Relaxed structures from a DFT study of AlMe2Cl adsorbed on Mo(110), with half a layer of O in threefold hollows (2×1)

They can include metastable forms and reference structures, such as a clean host or a free molecule. Learned potentials proposed many of the starting structures, and made any amorphous part.

A slab (AlC2ClH6Mo64O8), relaxed in r2SCAN+rVV10 with the first 32 atoms held:
82
Lattice="10.8912 0 0 -3.6304 10.2683 0 0 0 29" pbc="T T F"
Mo 0.908 1.284 5
Mo 3.63 1.284 5
Mo 6.353 1.284 5
Mo 9.076 1.284 5
Mo 0 3.851 5
Mo 2.723 3.851 5
Mo 5.446 3.851 5
Mo 8.168 3.851 5
Mo -0.908 6.418 5
Mo 1.815 6.418 5
Mo 4.538 6.418 5
Mo 7.261 6.418 5
Mo -1.815 8.985 5
Mo 0.908 8.985 5
Mo 3.63 8.985 5
Mo 6.353 8.985 5
Mo 0 0 7.223
Mo 2.723 0 7.223
Mo 5.446 0 7.223
Mo 8.168 0 7.223
Mo -0.908 2.567 7.223
Mo 1.815 2.567 7.223
Mo 4.538 2.567 7.223
Mo 7.261 2.567 7.223
Mo -1.815 5.134 7.223
Mo 0.908 5.134 7.223
Mo 3.63 5.134 7.223
Mo 6.353 5.134 7.223
Mo -2.723 7.701 7.223
Mo 0 7.701 7.223
Mo 2.723 7.701 7.223
Mo 5.446 7.701 7.223
Mo 3.611 1.297 9.432
Mo 9.063 1.299 9.427
Mo 2.703 3.864 9.416
Mo 8.145 3.873 9.447
Mo 1.801 6.431 9.426
Mo 0.888 9.006 9.425
Mo 6.333 9.001 9.42
Mo 0.902 1.29 9.484
Mo 6.352 1.294 9.482
Mo 5.436 3.848 9.48
Mo -0.016 3.871 9.49
Mo -0.908 6.426 9.495
Mo 4.542 6.42 9.48
Mo 7.255 6.421 9.452
Mo -1.823 8.992 9.48
Mo 3.623 8.994 9.478
Mo 5.334 0.07 11.624
Mo 10.787 0.067 11.635
Mo 4.404 2.674 11.615
Mo 9.863 2.667 11.629
Mo 3.529 5.206 11.62
Mo 2.612 7.793 11.619
Mo 8.055 7.813 11.608
Mo 1.841 2.533 11.696
Mo 7.265 2.525 11.678
Mo 0.939 5.106 11.686
Mo 6.382 5.152 11.737
Mo 8.996 5.151 11.73
Mo 0.022 7.663 11.684
Mo 5.446 7.684 11.68
Mo -0.886 10.238 11.7
Mo 4.562 10.246 11.692
O 1.292 0.909 12.811
O 6.741 0.899 12.797
O 0.419 3.474 12.81
O -0.423 6.067 12.835
O 4.903 6.072 12.809
O -1.401 8.613 12.802
O 4.031 8.628 12.803
O 5.871 3.419 12.959
Cl 7.728 5.519 13.98
H 8.484 2.293 14.722
Al 6.31 3.684 14.717
C 7.625 2.419 15.389
H 4.564 5.444 15.35
H 7.193 1.426 15.541
H 3.923 3.822 15.569
C 4.818 4.441 15.7
H 8.018 2.761 16.352
H 5.011 4.496 16.774

A slab (AlC2ClH6Mo64O8), relaxed in r2SCAN+rVV10 with the first 32 atoms held:
82
Lattice="10.8912 0 0 -3.6304 10.2683 0 0 0 29" pbc="T T F"
Mo 0.908 1.284 5
Mo 3.63 1.284 5
Mo 6.353 1.284 5
Mo 9.076 1.284 5
Mo 0 3.851 5
Mo 2.723 3.851 5
Mo 5.446 3.851 5
Mo 8.168 3.851 5
Mo -0.908 6.418 5
Mo 1.815 6.418 5
Mo 4.538 6.418 5
Mo 7.261 6.418 5
Mo -1.815 8.985 5
Mo 0.908 8.985 5
Mo 3.63 8.985 5
Mo 6.353 8.985 5
Mo 0 0 7.223
Mo 2.723 0 7.223
Mo 5.446 0 7.223
Mo 8.168 0 7.223
Mo -0.908 2.567 7.223
Mo 1.815 2.567 7.223
Mo 4.538 2.567 7.223
Mo 7.261 2.567 7.223
Mo -1.815 5.134 7.223
Mo 0.908 5.134 7.223
Mo 3.63 5.134 7.223
Mo 6.353 5.134 7.223
Mo -2.723 7.701 7.223
Mo 0 7.701 7.223
Mo 2.723 7.701 7.223
Mo 5.446 7.701 7.223
Mo 3.611 1.305 9.425
Mo 9.056 1.3 9.42
Mo 2.703 3.864 9.432
Mo 8.155 3.866 9.427
Mo 1.796 6.431 9.416
Mo 7.238 6.441 9.447
Mo 0.893 8.998 9.425
Mo 0.9 1.291 9.48
Mo 6.346 1.293 9.479
Mo -0.005 3.857 9.484
Mo 5.444 3.862 9.482
Mo -0.923 6.438 9.489
Mo 4.528 6.415 9.48
Mo -1.816 8.994 9.495
Mo 3.635 8.988 9.48
Mo 6.347 8.988 9.452
Mo 5.335 0.092 11.619
Mo 10.778 0.112 11.608
Mo 4.427 2.637 11.624
Mo 9.88 2.634 11.635
Mo 3.497 5.242 11.615
Mo 8.956 5.234 11.628
Mo 2.622 7.773 11.62
Mo 1.837 2.537 11.7
Mo 7.285 2.545 11.692
Mo 0.934 5.1 11.696
Mo 6.357 5.093 11.678
Mo 0.032 7.673 11.686
Mo 5.475 7.72 11.736
Mo 8.089 7.718 11.73
Mo -0.885 10.231 11.684
Mo 4.538 10.251 11.68
O 1.322 0.912 12.802
O 6.754 0.927 12.802
O 0.384 3.476 12.811
O 5.834 3.467 12.797
O -0.488 6.041 12.81
O -1.329 8.634 12.835
O 3.995 8.638 12.808
O 4.964 5.987 12.961
Cl 6.823 8.09 13.978
H 7.581 4.865 14.732
Al 5.404 6.257 14.717
C 6.718 4.994 15.394
H 3.711 8.052 15.39
H 6.287 4.001 15.549
H 3.003 6.45 15.525
C 3.919 7.026 15.7
H 7.106 5.341 16.357
H 4.093 7.027 16.779

A slab (AlC2ClH6Mo64O8), relaxed in r2SCAN+rVV10 with the first 32 atoms held:
82
Lattice="10.8912 0 0 -3.6304 10.2683 0 0 0 29" pbc="T T F"
Mo 0.908 1.284 5
Mo 3.63 1.284 5
Mo 6.353 1.284 5
Mo 9.076 1.284 5
Mo 0 3.851 5
Mo 2.723 3.851 5
Mo 5.446 3.851 5
Mo 8.168 3.851 5
Mo -0.908 6.418 5
Mo 1.815 6.418 5
Mo 4.538 6.418 5
Mo 7.261 6.418 5
Mo -1.815 8.985 5
Mo 0.908 8.985 5
Mo 3.63 8.985 5
Mo 6.353 8.985 5
Mo 0 0 7.223
Mo 2.723 0 7.223
Mo 5.446 0 7.223
Mo 8.168 0 7.223
Mo -0.908 2.567 7.223
Mo 1.815 2.567 7.223
Mo 4.538 2.567 7.223
Mo 7.261 2.567 7.223
Mo -1.815 5.134 7.223
Mo 0.908 5.134 7.223
Mo 3.63 5.134 7.223
Mo 6.353 5.134 7.223
Mo -2.723 7.701 7.223
Mo 0 7.701 7.223
Mo 2.723 7.701 7.223
Mo 5.446 7.701 7.223
Mo 3.613 1.304 9.417
Mo 9.058 1.299 9.434
Mo 2.703 3.863 9.419
Mo 8.155 3.867 9.446
Mo 1.793 6.432 9.421
Mo 7.251 6.435 9.443
Mo 0.894 9.005 9.421
Mo 6.341 8.998 9.431
Mo 0.902 1.29 9.48
Mo 6.35 1.292 9.482
Mo -0.022 3.868 9.495
Mo 5.442 3.853 9.475
Mo -0.921 6.428 9.512
Mo 4.535 6.425 9.47
Mo -1.819 8.998 9.478
Mo 3.624 8.993 9.482
Mo 5.34 0.083 11.625
Mo 10.781 0.063 11.63
Mo 4.423 2.64 11.617
Mo 9.875 2.656 11.644
Mo 3.495 5.219 11.616
Mo 2.607 7.781 11.629
Mo 1.832 2.529 11.688
Mo 7.27 2.534 11.699
Mo 0.95 5.097 11.684
Mo 6.335 5.099 11.671
Mo 8.956 5.18 11.692
Mo 0.019 7.682 11.673
Mo 5.428 7.68 11.672
Mo 8.033 7.77 11.67
Mo -0.888 10.233 11.681
Mo 4.562 10.243 11.701
O 1.304 0.904 12.799
O 6.745 0.911 12.809
O 0.422 3.47 12.813
O 5.828 3.462 12.806
O 4.91 6.048 12.787
O -1.356 8.642 12.814
O 4.015 8.62 12.81
O -0.341 6.04 12.971
Cl 7.847 6.189 13.878
Al -0.774 6.063 14.743
H 9.522 3.575 15.025
H 0.637 8.155 15.123
H -1.032 8.488 15.536
C -0.794 4.314 15.588
C -0.252 7.726 15.601
H 0.217 3.911 15.697
H -1.228 4.378 16.59
H -0.011 7.577 16.657

A slab (AlC2ClH6Mo64O8), relaxed in r2SCAN+rVV10 with the first 32 atoms held:
82
Lattice="10.8912 0 0 -3.6304 10.2683 0 0 0 29" pbc="T T F"
Mo 0.908 1.284 5
Mo 3.63 1.284 5
Mo 6.353 1.284 5
Mo 9.076 1.284 5
Mo 0 3.851 5
Mo 2.723 3.851 5
Mo 5.446 3.851 5
Mo 8.168 3.851 5
Mo -0.908 6.418 5
Mo 1.815 6.418 5
Mo 4.538 6.418 5
Mo 7.261 6.418 5
Mo -1.815 8.985 5
Mo 0.908 8.985 5
Mo 3.63 8.985 5
Mo 6.353 8.985 5
Mo 0 0 7.223
Mo 2.723 0 7.223
Mo 5.446 0 7.223
Mo 8.168 0 7.223
Mo -0.908 2.567 7.223
Mo 1.815 2.567 7.223
Mo 4.538 2.567 7.223
Mo 7.261 2.567 7.223
Mo -1.815 5.134 7.223
Mo 0.908 5.134 7.223
Mo 3.63 5.134 7.223
Mo 6.353 5.134 7.223
Mo -2.723 7.701 7.223
Mo 0 7.701 7.223
Mo 2.723 7.701 7.223
Mo 5.446 7.701 7.223
Mo 3.612 1.3 9.434
Mo 9.059 1.303 9.417
Mo 2.709 3.867 9.445
Mo 8.149 3.863 9.418
Mo 1.805 6.435 9.443
Mo 7.238 6.433 9.421
Mo 0.896 8.998 9.431
Mo 6.339 9.005 9.422
Mo 0.904 1.291 9.481
Mo 6.347 1.29 9.48
Mo -0.004 3.853 9.475
Mo 5.423 3.868 9.495
Mo -0.911 6.425 9.47
Mo 4.524 6.429 9.513
Mo -1.822 8.993 9.482
Mo 3.627 8.998 9.478
Mo 5.335 0.063 11.63
Mo 10.785 0.082 11.626
Mo 9.87 2.64 11.617
Mo 4.43 2.655 11.643
Mo 8.94 5.219 11.616
Mo 8.051 7.78 11.63
Mo 1.824 2.534 11.699
Mo 7.279 2.53 11.686
Mo 0.89 5.1 11.672
Mo 6.395 5.098 11.683
Mo 3.51 5.181 11.69
Mo -0.017 7.68 11.672
Mo 5.463 7.68 11.675
Mo 2.588 7.771 11.67
Mo -0.883 10.242 11.7
Mo 4.558 10.233 11.68
O 1.299 0.911 12.809
O 6.75 0.905 12.798
O 0.383 3.462 12.807
O 5.869 3.47 12.809
O -0.537 6.048 12.787
O -1.43 8.62 12.809
O 4.087 8.644 12.814
O 5.104 6.036 12.976
Cl 2.396 6.181 13.877
Al 4.658 6.001 14.746
H 4.005 3.519 14.964
H 4.742 8.519 15.26
C 4.604 4.229 15.541
H 5.604 3.796 15.632
C 5.18 7.616 15.686
H 6.269 7.741 15.669
H 4.177 4.279 16.547
H 4.89 7.561 16.739

A slab (AlC2ClH6Mo64O8), relaxed in r2SCAN+rVV10 with the first 32 atoms held:
82
Lattice="10.8912 0 0 -3.6304 10.2683 0 0 0 29" pbc="T T F"
Mo 0.908 1.284 5
Mo 3.63 1.284 5
Mo 6.353 1.284 5
Mo 9.076 1.284 5
Mo 0 3.851 5
Mo 2.723 3.851 5
Mo 5.446 3.851 5
Mo 8.168 3.851 5
Mo -0.908 6.418 5
Mo 1.815 6.418 5
Mo 4.538 6.418 5
Mo 7.261 6.418 5
Mo -1.815 8.985 5
Mo 0.908 8.985 5
Mo 3.63 8.985 5
Mo 6.353 8.985 5
Mo 0 0 7.223
Mo 2.723 0 7.223
Mo 5.446 0 7.223
Mo 8.168 0 7.223
Mo -0.908 2.567 7.223
Mo 1.815 2.567 7.223
Mo 4.538 2.567 7.223
Mo 7.261 2.567 7.223
Mo -1.815 5.134 7.223
Mo 0.908 5.134 7.223
Mo 3.63 5.134 7.223
Mo 6.353 5.134 7.223
Mo -2.723 7.701 7.223
Mo 0 7.701 7.223
Mo 2.723 7.701 7.223
Mo 5.446 7.701 7.223
Mo 9.059 1.295 9.412
Mo 8.155 3.859 9.406
Mo 1.801 6.434 9.43
Mo 7.242 6.443 9.408
Mo 0.898 9 9.434
Mo 6.334 9.002 9.432
Mo 0.905 1.288 9.483
Mo 3.62 1.304 9.454
Mo 6.339 1.301 9.496
Mo -0.006 3.846 9.459
Mo 2.717 3.864 9.456
Mo 5.429 3.86 9.496
Mo -0.909 6.425 9.465
Mo 4.519 6.434 9.508
Mo -1.821 8.998 9.48
Mo 3.628 9.001 9.474
Mo 5.333 0.058 11.641
Mo 10.774 0.074 11.633
Mo 9.859 2.657 11.608
Mo 6.399 5.119 11.614
Mo 8.966 5.237 11.592
Mo 8.037 7.776 11.636
Mo 1.804 2.537 11.686
Mo 7.315 2.517 11.676
Mo 4.399 2.626 11.733
Mo 0.898 5.114 11.682
Mo 3.507 5.245 11.67
Mo 5.45 7.642 11.703
Mo -0.036 7.696 11.653
Mo 2.589 7.757 11.673
Mo -0.898 10.241 11.697
Mo 4.551 10.207 11.689
O 1.292 0.9 12.811
O 6.766 0.898 12.803
O 0.386 3.453 12.811
O -0.543 6.064 12.79
O -1.441 8.617 12.808
O 4.102 8.614 12.843
O 6.071 3.515 12.957
O 5.098 5.865 13.052
C 2.328 6.137 13.488
H 2.076 7.217 13.674
H 1.436 5.632 13.888
Al 5.316 4.505 14.241
H 3.116 5.942 14.215
Cl 3.553 3.089 14.272
H 6.997 5.471 15.863
C 6.062 4.915 15.963
H 6.268 4.008 16.535
H 5.381 5.53 16.558

A slab (AlC2ClH6Mo64O8), relaxed in r2SCAN+rVV10 with the first 32 atoms held:
82
Lattice="10.8912 0 0 -3.6304 10.2683 0 0 0 29" pbc="T T F"
Mo 0.908 1.284 5
Mo 3.63 1.284 5
Mo 6.353 1.284 5
Mo 9.076 1.284 5
Mo 0 3.851 5
Mo 2.723 3.851 5
Mo 5.446 3.851 5
Mo 8.168 3.851 5
Mo -0.908 6.418 5
Mo 1.815 6.418 5
Mo 4.538 6.418 5
Mo 7.261 6.418 5
Mo -1.815 8.985 5
Mo 0.908 8.985 5
Mo 3.63 8.985 5
Mo 6.353 8.985 5
Mo 0 0 7.223
Mo 2.723 0 7.223
Mo 5.446 0 7.223
Mo 8.168 0 7.223
Mo -0.908 2.567 7.223
Mo 1.815 2.567 7.223
Mo 4.538 2.567 7.223
Mo 7.261 2.567 7.223
Mo -1.815 5.134 7.223
Mo 0.908 5.134 7.223
Mo 3.63 5.134 7.223
Mo 6.353 5.134 7.223
Mo -2.723 7.701 7.223
Mo 0 7.701 7.223
Mo 2.723 7.701 7.223
Mo 5.446 7.701 7.223
Mo 3.616 1.301 9.448
Mo 9.058 1.304 9.411
Mo 8.139 3.87 9.426
Mo 1.812 6.44 9.446
Mo 7.243 6.433 9.416
Mo 0.902 8.997 9.434
Mo 6.339 9.006 9.403
Mo 0.895 1.279 9.462
Mo 6.341 1.296 9.488
Mo 0.003 3.856 9.473
Mo 2.712 3.85 9.453
Mo 5.429 3.869 9.513
Mo -0.917 6.427 9.47
Mo 4.524 6.427 9.498
Mo -1.816 8.992 9.476
Mo 3.625 8.99 9.492
Mo 5.352 0.074 11.632
Mo 10.799 0.124 11.6
Mo 9.868 2.64 11.611
Mo 8.924 5.221 11.614
Mo 5.494 7.697 11.607
Mo 8.046 7.798 11.627
Mo 7.27 2.538 11.684
Mo 1.827 2.554 11.719
Mo 4.435 2.602 11.72
Mo 0.878 5.095 11.659
Mo 3.47 5.146 11.678
Mo 6.367 5.126 11.714
Mo -0.008 7.665 11.675
Mo 2.549 7.726 11.694
Mo -0.893 10.237 11.693
Mo 4.56 10.246 11.676
O 1.309 0.872 12.83
O 6.788 0.904 12.819
O 0.344 3.483 12.802
O 5.948 3.508 12.843
O -0.532 6.037 12.788
O -1.415 8.604 12.809
O 4.984 6.128 12.994
O 4.237 8.611 12.976
C 3.281 3.265 13.553
H 2.303 2.934 13.931
H 3.379 4.308 13.904
H 4.026 2.69 14.121
Al 4.41 7.329 14.236
Cl 2.236 6.955 14.351
H 6.47 7.8 15.626
C 5.427 7.562 15.85
H 5.425 6.657 16.462
H 5.028 8.374 16.463

A slab (AlC2ClH6Mo64O8), relaxed in r2SCAN+rVV10 with the first 32 atoms held:
82
Lattice="10.8912 0 0 -3.6304 10.2683 0 0 0 29" pbc="T T F"
Mo 0.908 1.284 5
Mo 3.63 1.284 5
Mo 6.353 1.284 5
Mo 9.076 1.284 5
Mo 0 3.851 5
Mo 2.723 3.851 5
Mo 5.446 3.851 5
Mo 8.168 3.851 5
Mo -0.908 6.418 5
Mo 1.815 6.418 5
Mo 4.538 6.418 5
Mo 7.261 6.418 5
Mo -1.815 8.985 5
Mo 0.908 8.985 5
Mo 3.63 8.985 5
Mo 6.353 8.985 5
Mo 0 0 7.223
Mo 2.723 0 7.223
Mo 5.446 0 7.223
Mo 8.168 0 7.223
Mo -0.908 2.567 7.223
Mo 1.815 2.567 7.223
Mo 4.538 2.567 7.223
Mo 7.261 2.567 7.223
Mo -1.815 5.134 7.223
Mo 0.908 5.134 7.223
Mo 3.63 5.134 7.223
Mo 6.353 5.134 7.223
Mo -2.723 7.701 7.223
Mo 0 7.701 7.223
Mo 2.723 7.701 7.223
Mo 5.446 7.701 7.223
Mo 9.055 1.298 9.42
Mo 2.713 3.863 9.436
Mo 8.161 3.87 9.424
Mo 1.8 6.435 9.422
Mo 7.253 6.433 9.415
Mo 0.893 9.009 9.448
Mo 6.336 9.001 9.411
Mo 0.906 1.289 9.475
Mo 3.617 1.292 9.456
Mo 6.34 1.299 9.506
Mo -0.021 3.872 9.484
Mo 5.442 3.854 9.481
Mo -0.909 6.427 9.491
Mo 4.532 6.428 9.474
Mo -1.828 8.982 9.464
Mo 3.617 8.996 9.487
Mo 10.782 0.076 11.619
Mo 9.844 2.66 11.612
Mo 6.354 5.122 11.564
Mo 3.499 5.215 11.606
Mo 2.632 7.779 11.637
Mo 8.067 7.825 11.599
Mo 5.342 0.052 11.706
Mo 1.789 2.543 11.68
Mo 7.276 2.541 11.685
Mo 4.364 2.598 11.704
Mo 0.935 5.112 11.686
Mo 8.955 5.201 11.719
Mo 0.011 7.678 11.684
Mo 5.454 7.651 11.676
Mo 4.563 10.226 11.681
Mo -0.901 10.263 11.717
O 1.248 0.927 12.813
O 6.873 0.928 12.827
O 0.385 3.483 12.804
O -0.443 6.065 12.824
O -1.413 8.582 12.823
O 4.063 8.597 12.819
O 5.916 3.517 12.954
O 5.037 5.938 12.993
C 4.183 0.786 13.524
H 4.207 1.85 13.849
H 3.226 0.413 13.918
H 4.963 0.289 14.115
Al 5.688 4.783 14.237
Cl 7.817 5.441 14.332
H 3.688 4.148 15.651
C 4.729 4.409 15.86
H 5.176 3.575 16.408
H 4.719 5.272 16.53

A slab (AlC2ClH6Mo64O8), relaxed in rev-vdW-DF2 with the first 32 atoms held:
82
Lattice="10.9054 0 0 -3.6351 10.2817 0 0 0 29.0377" pbc="T T F"
Mo 0.909 1.286 5.007
Mo 3.635 1.286 5.007
Mo 6.361 1.286 5.007
Mo 9.088 1.286 5.007
Mo 0 3.856 5.007
Mo 2.727 3.856 5.007
Mo 5.453 3.856 5.007
Mo 8.179 3.856 5.007
Mo -0.909 6.426 5.007
Mo 1.817 6.426 5.007
Mo 4.544 6.426 5.007
Mo 7.27 6.426 5.007
Mo -1.817 8.997 5.007
Mo 0.909 8.997 5.007
Mo 3.635 8.997 5.007
Mo 6.361 8.997 5.007
Mo 0 0 7.232
Mo 2.727 0 7.232
Mo 5.453 0 7.232
Mo 8.179 0 7.232
Mo -0.909 2.57 7.232
Mo 1.817 2.57 7.232
Mo 4.544 2.57 7.232
Mo 7.27 2.57 7.232
Mo -1.817 5.141 7.232
Mo 0.909 5.141 7.232
Mo 3.635 5.141 7.232
Mo 6.361 5.141 7.232
Mo -2.727 7.711 7.232
Mo 0 7.711 7.232
Mo 2.727 7.711 7.232
Mo 5.453 7.711 7.232
Mo 3.614 1.299 9.441
Mo 9.073 1.303 9.439
Mo 2.705 3.868 9.426
Mo 1.802 6.441 9.436
Mo 0.888 9.018 9.435
Mo 6.34 9.014 9.431
Mo 0.901 1.292 9.496
Mo 6.358 1.296 9.493
Mo -0.017 3.876 9.502
Mo 5.443 3.855 9.492
Mo 8.155 3.88 9.457
Mo -0.911 6.435 9.506
Mo 4.548 6.428 9.491
Mo 7.263 6.43 9.464
Mo -1.826 9.005 9.492
Mo 3.627 9.006 9.491
Mo 5.337 0.078 11.639
Mo 10.796 0.077 11.65
Mo 4.408 2.681 11.631
Mo 9.874 2.675 11.648
Mo 3.529 5.218 11.633
Mo 2.612 7.81 11.634
Mo 8.064 7.827 11.624
Mo 1.837 2.542 11.706
Mo 7.266 2.537 11.689
Mo 0.933 5.117 11.696
Mo 6.378 5.162 11.749
Mo 9.004 5.166 11.742
Mo 0.014 7.681 11.694
Mo 5.446 7.699 11.691
Mo -0.897 10.258 11.709
Mo 4.558 10.267 11.702
O 1.299 0.913 12.836
O 6.755 0.906 12.823
O 0.425 3.481 12.836
O 4.906 6.083 12.832
O -1.4 8.628 12.827
O 4.04 8.643 12.827
O -0.418 6.078 12.857
O 5.876 3.427 12.983
Cl 7.743 5.534 13.986
H 8.498 2.311 14.817
Al 6.3 3.691 14.765
H 4.577 5.501 15.378
C 7.614 2.427 15.466
H 7.177 1.425 15.601
H 3.888 3.88 15.578
C 4.801 4.483 15.729
H 7.974 2.772 16.449
H 4.986 4.524 16.813

A slab (AlC2ClH6Mo64O8), relaxed in vdW-DF2 with the first 32 atoms held:
82
Lattice="11.1831 0 0 -3.7277 10.5435 0 0 0 29.7772" pbc="T T F"
Mo 0.932 1.318 5.134
Mo 3.727 1.318 5.134
Mo 6.523 1.318 5.134
Mo 9.319 1.318 5.134
Mo 0 3.954 5.134
Mo 2.796 3.954 5.134
Mo 5.592 3.954 5.134
Mo 8.387 3.954 5.134
Mo -0.932 6.59 5.134
Mo 1.864 6.59 5.134
Mo 4.66 6.59 5.134
Mo 7.456 6.59 5.134
Mo -1.864 9.226 5.134
Mo 0.932 9.226 5.134
Mo 3.727 9.226 5.134
Mo 6.523 9.226 5.134
Mo 0 0 7.417
Mo 2.796 0 7.417
Mo 5.592 0 7.417
Mo 8.387 0 7.417
Mo -0.932 2.636 7.417
Mo 1.864 2.636 7.417
Mo 4.66 2.636 7.417
Mo 7.456 2.636 7.417
Mo -1.864 5.272 7.417
Mo 0.932 5.272 7.417
Mo 3.727 5.272 7.417
Mo 6.523 5.272 7.417
Mo -2.796 7.907 7.417
Mo 0 7.907 7.417
Mo 2.796 7.907 7.417
Mo 5.592 7.907 7.417
Mo 0.928 1.323 9.739
Mo 3.708 1.335 9.685
Mo 6.525 1.33 9.737
Mo 9.306 1.335 9.681
Mo -0.016 3.977 9.745
Mo 2.773 3.968 9.668
Mo 5.587 3.954 9.741
Mo 8.361 3.98 9.697
Mo 1.85 6.606 9.678
Mo 4.668 6.591 9.734
Mo 7.452 6.593 9.707
Mo -1.869 9.236 9.732
Mo 0.91 9.249 9.674
Mo 3.724 9.235 9.733
Mo 6.499 9.244 9.668
Mo -0.93 6.598 9.751
Mo 5.461 0.068 11.937
Mo 4.501 2.751 11.936
Mo 10.104 2.753 11.939
Mo 3.606 5.339 11.932
Mo 2.662 8.011 11.93
Mo 8.253 8.038 11.916
Mo 11.063 0.064 11.951
Mo 1.902 2.592 12.009
Mo 7.463 2.586 11.99
Mo 0.979 5.236 12
Mo 6.567 5.278 12.048
Mo 0.035 7.861 11.997
Mo 5.606 7.88 11.992
Mo -0.895 10.507 12.015
Mo 4.697 10.514 12.005
Mo 9.217 5.283 12.052
O 1.323 0.922 13.132
O 6.924 0.911 13.116
O 0.438 3.556 13.129
O 5.036 6.221 13.121
O -1.434 8.835 13.121
O 4.147 8.848 13.121
O -0.438 6.222 13.153
O 6.027 3.498 13.308
Cl 7.942 5.58 14.457
Al 6.378 3.75 15.126
H 8.511 2.273 15.322
H 4.606 5.553 15.655
C 7.591 2.41 15.899
H 3.95 3.938 15.923
H 7.109 1.43 15.973
C 4.845 4.561 16.044
H 7.883 2.713 16.91
H 5.025 4.652 17.12

A slab (AlC2ClH6Mo64O8), relaxed in rev-vdW-DF2 with the first 32 atoms held:
82
Lattice="10.9054 0 0 -3.6351 10.2817 0 0 0 29.0377" pbc="T T F"
Mo 0.909 1.286 5.007
Mo 3.635 1.286 5.007
Mo 6.361 1.286 5.007
Mo 9.088 1.286 5.007
Mo 0 3.856 5.007
Mo 2.727 3.856 5.007
Mo 5.453 3.856 5.007
Mo 8.179 3.856 5.007
Mo -0.909 6.426 5.007
Mo 1.817 6.426 5.007
Mo 4.544 6.426 5.007
Mo 7.27 6.426 5.007
Mo -1.817 8.997 5.007
Mo 0.909 8.997 5.007
Mo 3.635 8.997 5.007
Mo 6.361 8.997 5.007
Mo 0 0 7.232
Mo 2.727 0 7.232
Mo 5.453 0 7.232
Mo 8.179 0 7.232
Mo -0.909 2.57 7.232
Mo 1.817 2.57 7.232
Mo 4.544 2.57 7.232
Mo 7.27 2.57 7.232
Mo -1.817 5.141 7.232
Mo 0.909 5.141 7.232
Mo 3.635 5.141 7.232
Mo 6.361 5.141 7.232
Mo -2.727 7.711 7.232
Mo 0 7.711 7.232
Mo 2.727 7.711 7.232
Mo 5.453 7.711 7.232
Mo 9.068 1.307 9.421
Mo 8.148 3.877 9.437
Mo 7.249 6.443 9.427
Mo 0.903 9.009 9.446
Mo 6.346 9.021 9.413
Mo 0.897 1.281 9.474
Mo 3.619 1.304 9.46
Mo 6.347 1.299 9.501
Mo 0.002 3.86 9.484
Mo 2.714 3.853 9.462
Mo 5.435 3.873 9.525
Mo -0.919 6.435 9.482
Mo 1.812 6.448 9.457
Mo 4.528 6.434 9.508
Mo -1.819 9.004 9.488
Mo 3.628 8.999 9.504
Mo 5.358 0.08 11.65
Mo 10.81 0.131 11.616
Mo 9.877 2.652 11.626
Mo 8.933 5.236 11.629
Mo 5.492 7.714 11.616
Mo 8.053 7.817 11.64
Mo 1.823 2.563 11.734
Mo 4.441 2.607 11.734
Mo 7.273 2.55 11.694
Mo 0.873 5.106 11.673
Mo 6.367 5.14 11.727
Mo 3.473 5.16 11.684
Mo -0.014 7.68 11.686
Mo 2.552 7.74 11.715
Mo -0.901 10.256 11.705
Mo 4.559 10.266 11.686
O 6.803 0.912 12.843
O 0.343 3.489 12.828
O -0.529 6.047 12.814
O -1.413 8.618 12.834
O 1.311 0.877 12.855
O 5.956 3.517 12.866
O 4.995 6.138 13.014
O 4.248 8.635 12.997
C 3.275 3.268 13.57
H 3.375 4.319 13.922
H 2.295 2.932 13.961
H 4.032 2.686 14.132
Al 4.425 7.347 14.273
Cl 2.234 6.987 14.373
H 6.502 7.817 15.657
C 5.452 7.586 15.892
H 5.442 6.679 16.515
H 5.052 8.413 16.498

A slab (AlC2ClH6Mo64O8), relaxed in vdW-DF2 with the first 32 atoms held:
82
Lattice="11.1831 0 0 -3.7277 10.5435 0 0 0 29.7772" pbc="T T F"
Mo 0.932 1.318 5.134
Mo 3.727 1.318 5.134
Mo 6.523 1.318 5.134
Mo 9.319 1.318 5.134
Mo 0 3.954 5.134
Mo 2.796 3.954 5.134
Mo 5.592 3.954 5.134
Mo 8.387 3.954 5.134
Mo -0.932 6.59 5.134
Mo 1.864 6.59 5.134
Mo 4.66 6.59 5.134
Mo 7.456 6.59 5.134
Mo -1.864 9.226 5.134
Mo 0.932 9.226 5.134
Mo 3.727 9.226 5.134
Mo 6.523 9.226 5.134
Mo 0 0 7.417
Mo 2.796 0 7.417
Mo 5.592 0 7.417
Mo 8.387 0 7.417
Mo -0.932 2.636 7.417
Mo 1.864 2.636 7.417
Mo 4.66 2.636 7.417
Mo 7.456 2.636 7.417
Mo -1.864 5.272 7.417
Mo 0.932 5.272 7.417
Mo 3.727 5.272 7.417
Mo 6.523 5.272 7.417
Mo -2.796 7.907 7.417
Mo 0 7.907 7.417
Mo 2.796 7.907 7.417
Mo 5.592 7.907 7.417
Mo 0.919 1.317 9.724
Mo 3.713 1.344 9.709
Mo 6.511 1.342 9.747
Mo 9.299 1.338 9.674
Mo 2.793 3.944 9.719
Mo 0.009 3.954 9.735
Mo 8.363 3.974 9.682
Mo -0.935 6.596 9.728
Mo 1.847 6.611 9.676
Mo 4.651 6.592 9.738
Mo 7.439 6.612 9.668
Mo -1.861 9.232 9.728
Mo 0.915 9.246 9.673
Mo 3.719 9.234 9.747
Mo 6.503 9.246 9.656
Mo 5.6 3.973 9.759
Mo 5.473 0.088 11.941
Mo 11.054 0.111 11.925
Mo 10.126 2.711 11.935
Mo 3.582 5.375 11.921
Mo 9.165 5.361 11.927
Mo 5.645 7.902 11.923
Mo 2.638 7.99 11.926
Mo 8.251 8.005 11.933
Mo 7.473 2.602 12.009
Mo 0.955 5.224 11.987
Mo 6.558 5.247 12.034
Mo 0.027 7.864 11.988
Mo -0.921 10.491 11.994
Mo 4.679 10.493 12.012
Mo 1.931 2.613 12.07
Mo 4.518 2.648 12.099
O 1.316 0.864 13.141
O 6.968 0.918 13.149
O 0.381 3.565 13.124
O -0.519 6.188 13.101
O -1.444 8.813 13.124
O 6.097 3.605 13.18
O 5.11 6.267 13.305
O 4.262 8.732 13.324
C 3.426 2.928 14.132
H 2.403 2.727 14.465
H 3.715 3.901 14.529
H 4.053 2.151 14.588
Al 4.538 7.444 14.645
Cl 2.507 6.788 15.139
H 6.776 8.174 15.663
C 5.812 7.845 16.063
H 5.997 6.967 16.688
H 5.438 8.639 16.716
